Relaxed surfaces of AsS3 (P321)

Miller indices refer to the conventional cell with roughly a = 7.6 Å, c = 4.3 Å. A slab's termination, or an adsorbate's site, needn't be the most stable one. Unless it was free, the lattice is the bulk crystal's, which may come from another functional.

A (0001) slab (6 As and 18 S atoms), relaxed in r2SCAN+rVV10:
24
Lattice="7.7718 0 0 -3.8859 6.7306 0 0 0 23.9294" pbc="T T F"
S 2.559 0.83 6.905
S 5.774 1.801 6.905
S 3.325 4.099 6.905
As 0 4.487 6.932
As 3.886 2.244 8.091
S -0.555 2.629 8.111
S 1.886 4.935 8.111
S -1.331 5.896 8.111
As 0 4.487 11.338
S 2.551 0.85 11.389
S 5.76 1.785 11.389
S 3.346 4.096 11.389
S -0.539 2.635 12.54
S 1.874 4.946 12.54
S -1.334 5.88 12.54
As 3.886 2.244 12.591
S 2.554 0.834 15.818
S 5.772 1.795 15.818
S 3.331 4.101 15.818
As 0 4.487 15.838
As 3.886 2.244 16.998
S -0.561 2.631 17.025
S 1.888 4.929 17.025
S -1.327 5.901 17.025

A (11-20) slab (12 As and 36 S atoms), relaxed in r2SCAN+rVV10 with the first 20 atoms held:
48
Lattice="8.8019 0 0 0 13.4612 0 0 0 25.5377" pbc="T T F"
S 0.577 1.783 10.826
S 4.978 1.783 10.826
S 3.824 11.678 10.826
S 8.225 11.678 10.826
S 3.824 5.881 11.5
S 8.225 5.881 11.5
S 0.577 7.58 11.5
S 4.978 7.58 11.5
S 3.824 2.633 12.297
S 8.225 2.633 12.297
S 0.577 10.829 12.297
S 4.978 10.829 12.297
As 0.624 4.487 12.836
As 5.025 4.487 12.836
As 3.777 8.974 12.836
As 8.178 8.974 12.836
S 3.824 4.947 14.712
S 8.225 4.947 14.712
S 0.577 8.514 14.712
S 4.978 8.514 14.712
S 2.158 3.913 7.135
S 2.243 9.549 7.135
S 0.311 1.198 7.429
S 4.089 12.263 7.429
S 5.014 0.601 7.76
S 8.189 12.86 7.76
S 0.557 4.442 8.296
S 3.844 9.019 8.296
S 3.799 3.765 8.368
S 0.602 9.696 8.368
As 8.22 2.575 9.004
As 4.983 10.886 9.004
As 3.507 1.649 9.11
As 0.893 11.812 9.11
S 4.347 1.063 15.316
S 0.054 12.398 15.316
As 7.707 2 15.92
As 5.496 11.462 15.92
S 5.179 4.357 16.146
S 8.024 9.104 16.146
S 0.271 3.815 16.17
S 4.13 9.647 16.17
S 0.67 0.624 16.31
S 3.731 12.837 16.31
As 4.523 2.391 17.156
As 8.679 11.071 17.156
S 6.606 1.977 17.907
S 6.596 11.484 17.907
